Relaxed surfaces of ScLi2Zr4Se8 (C2/m)

Miller indices refer to the conventional cell with roughly a = 13.2 Å, b = 7.7 Å, c = 7.7 Å, beta = 125.3°. A slab's termination, or an adsorbate's site, needn't be the most stable one. Unless it was free, the lattice is the bulk crystal's, which may come from another functional.

A (11-1) slab (4 Li, 2 Sc, 16 Se and 8 Zr atoms), relaxed in r2SCAN with the first 15 atoms held:
30
Lattice="7.6405 0 0 0.0405 7.7009 0 0 0 23.1728" pbc="T T F"
Se 3.8 0.104 10.246
Se 3.802 4.014 10.242
Se 7.636 0.061 10.264
Zr 1.899 2.037 10.253
Zr 5.719 2.037 10.253
Se 7.638 3.971 10.26
Li 5.739 5.888 10.253
Se 1.887 5.915 12.909
Se 5.771 5.903 12.915
Zr 3.791 0.149 12.958
Sc 7.612 0.149 12.958
Se 1.852 2.097 13
Se 5.736 2.085 13.006
Zr 3.812 4 12.958
Li 7.632 4 12.958
Se 1.777 5.791 7.086
Se 5.806 5.832 7.332
Se 1.988 1.992 7.364
Se 5.645 2.033 7.36
Zr 7.652 3.8 7.743
Sc 3.775 3.987 7.711
Li 3.718 7.448 7.683
Zr 7.619 0.268 7.753
Zr 1.909 5.94 15.461
Zr 5.674 5.942 15.466
Se 7.588 0.116 15.714
Li 1.696 2.171 15.675
Se 3.756 0.133 15.773
Se 3.794 4.038 15.75
Se 7.627 4.183 15.955

A (20-1) slab (8 Li, 4 Sc, 32 Se and 16 Zr atoms), relaxed in r2SCAN with the first 22 atoms held:
60
Lattice="7.6405 0 0 0.0693 13.1934 0 0 0 27.6295" pbc="T T F"
Se 3.84 6.588 12.247
Se 7.695 13.185 12.247
Se 3.79 0.031 12.272
Se 1.939 3.257 12.272
Se 5.696 3.268 12.279
Se 7.645 6.627 12.272
Se 1.91 9.865 12.279
Se 5.794 9.854 12.272
Li 5.727 1.094 13.815
Li 3.835 4.393 13.815
Zr 7.655 4.393 13.815
Li 1.942 7.691 13.815
Zr 3.869 10.99 13.815
Li 7.689 10.99 13.815
Se 0.024 2.158 15.357
Se 3.829 2.197 15.383
Se 1.974 5.517 15.351
Se 5.73 5.529 15.357
Se 3.879 8.755 15.357
Se 7.684 8.794 15.383
Se 1.945 12.125 15.357
Se 5.829 12.114 15.351
Li 5.606 9.818 8.043
Li 0.076 6.561 8.072
Zr 0.011 0.045 8.198
Se 0.071 10.79 8.933
Se 2.091 1.231 8.988
Se 5.561 1.207 9.006
Se 5.711 7.632 9.021
Se 3.837 4.413 9.119
Se 7.652 4.354 9.058
Se 1.97 7.692 9.08
Se 3.821 11.016 9.075
Zr 1.84 12.192 10.532
Zr 7.649 2.084 10.551
Zr 1.949 5.463 10.642
Sc 7.651 8.764 10.65
Zr 5.867 12.15 10.551
Sc 3.815 2.207 10.689
Zr 5.74 5.452 10.67
Zr 3.845 8.8 10.7
Zr 5.777 9.892 16.938
Sc 0.08 13.191 16.943
Zr 0.038 6.52 16.962
Sc 3.885 6.618 16.976
Zr 1.945 9.898 16.962
Zr 3.767 0.182 17.116
Zr 2.028 3.201 17.105
Zr 5.714 3.26 17.052
Se 0.032 4.388 18.548
Se 1.918 7.692 18.541
Se 5.829 7.694 18.54
Se 7.636 10.944 18.541
Se 5.89 1.006 18.617
Se 3.867 4.587 18.614
Se 3.906 11.008 18.615
Se 1.673 1.035 18.741
Zr 3.822 2.198 19.444
Li 3.884 8.703 19.545
Li 1.881 11.931 19.573
